Relaxed structures: GaAs0.5Sb0.5/Al0.4375Ga0.5625As0.5625Sb0.4375 on In0.8125Ga0.1875P(001)

Each layer is strained to the substrate's lattice, and an alloy is one quasirandom cell.

Bulk Al0.4375Ga0.5625As0.5625Sb0.4375, strained in its (001) plane (7 Al, 9 As, 9 Ga and 7 Sb atoms), relaxed in r2SCAN+rVV10:
32
Lattice="8.2038 0 0 0 8.2038 0 0 0 11.8398" pbc="T T T"
Ga 4.103 0.116 0.628
Ga 0.004 8.195 0.733
Ga 4.125 4.016 0.83
Al 8.193 4.09 0.956
Sb 2.091 0.029 2.265
Sb 6.118 0.025 2.261
As 2.095 4.065 2.288
As 6.118 4.062 2.286
Ga 6.046 6.046 3.701
Ga 2.163 6.065 3.722
Al 2.061 2.148 3.835
Ga 6.143 2.146 3.801
As 4.123 2.088 5.208
As 8.184 2.108 5.2
As 4.121 6.105 5.202
Sb 8.19 6.117 5.195
Ga 4.181 8.199 6.542
Al 8.093 0.122 6.63
Ga 4.119 4.095 6.645
Al 8.193 3.997 6.75
Sb 2.076 0.033 8.09
As 6.109 0.035 8.087
As 2.085 4.049 8.065
As 6.121 4.074 8.091
Ga 6.144 6.142 9.446
Al 6.039 2.072 9.538
Al 2.051 6.021 9.493
Al 2.172 2.166 9.628
As 4.128 2.124 11.084
Sb 8.186 2.105 11.081
Sb 4.115 6.114 11.079
Sb 8.184 6.084 11.079

A superlattice of the two layers (9 Al, 28 As, 39 Ga and 20 Sb atoms), relaxed in r2SCAN:
96
Lattice="8.2038 0 0 0 8.2038 0 0 0 35.5947" pbc="T T T"
Ga 4.106 0.005 0.776
Ga 0 0.102 0.802
Ga 8.122 4.001 0.803
Ga 4.188 4.101 0.773
As 2.048 0.04 2.21
As 6.157 0.026 2.197
As 6.156 4.073 2.248
Sb 2.052 4.083 2.289
Ga 6.218 6.165 3.583
Ga 6.141 2.034 3.67
Ga 1.96 6.285 3.69
Ga 2.067 1.939 3.78
As 4.138 1.998 5.143
As 8.173 2.012 5.106
As 8.159 6.198 5.101
Sb 4.123 6.189 5.161
Ga 8.196 4.104 6.453
Ga 8.113 0.007 6.567
Ga 4.101 3.979 6.578
Ga 4.212 0.107 6.698
Sb 2.022 0.034 8.138
As 6.201 0.047 8.116
Sb 2.009 4.059 8.126
Sb 6.187 4.075 8.123
Ga 6.158 6.277 9.555
Ga 6.256 1.945 9.674
Ga 2.057 6.149 9.678
Ga 1.932 2.044 9.795
Sb 4.134 2.01 11.229
As 8.155 1.995 11.231
Sb 4.149 6.2 11.226
Sb 8.166 6.187 11.209
Ga 8.09 3.994 12.637
Ga 8.198 0.087 12.796
Ga 4.24 4.102 12.761
Ga 4.102 0.006 12.908
Sb 2.02 4.08 14.146
As 6.21 4.069 14.209
As 2.011 0.038 14.26
As 6.19 0.027 14.262
Ga 6.263 6.132 15.595
Ga 1.93 6.213 15.647
Ga 2.037 2.009 15.741
Ga 6.178 2.068 15.689
As 4.115 2.086 17.089
As 8.199 2.068 17.144
Sb 4.109 6.133 17.092
As 8.188 6.123 17.135
Ga 4.124 0.115 18.502
Ga 8.187 8.195 18.477
Ga 4.091 4.003 18.644
Al 0.009 4.091 18.61
As 6.152 4.061 20.025
Sb 2.056 0.028 20.058
Sb 6.151 0.021 20.09
As 2.049 4.061 20.067
Ga 6.071 6.022 21.496
Ga 2.139 6.059 21.516
Al 2.035 2.148 21.63
Ga 6.163 2.164 21.593
As 4.12 2.095 22.991
As 8.182 2.116 23.028
As 4.121 6.099 22.984
Sb 8.191 6.113 23.025
Ga 4.177 8.201 24.344
Al 8.09 0.126 24.457
Ga 4.116 4.095 24.452
Al 8.193 4 24.584
Sb 2.079 0.032 25.92
As 6.103 0.036 25.911
As 2.089 4.047 25.894
As 6.114 4.073 25.919
Al 2.051 6.014 27.331
Ga 6.139 6.142 27.283
Al 6.039 2.072 27.375
Al 2.173 2.17 27.468
As 4.129 2.134 28.931
Sb 8.186 2.112 28.933
Sb 4.112 6.11 28.927
Sb 8.183 6.077 28.928
Ga 4.092 0.12 30.309
Ga 0.017 8.195 30.422
Ga 4.141 4.02 30.541
Al 8.183 4.09 30.672
Sb 6.114 0.026 31.931
Sb 2.097 0.028 31.975
As 2.1 4.061 31.995
As 6.118 4.063 32.044
Ga 2.179 6.056 33.44
Ga 6.037 6.092 33.428
Ga 6.136 2.096 33.532
Al 2.072 2.149 33.555
As 8.194 2.07 34.915
Sb 8.199 6.138 34.903
As 4.117 2.07 34.963
As 4.12 6.133 34.955
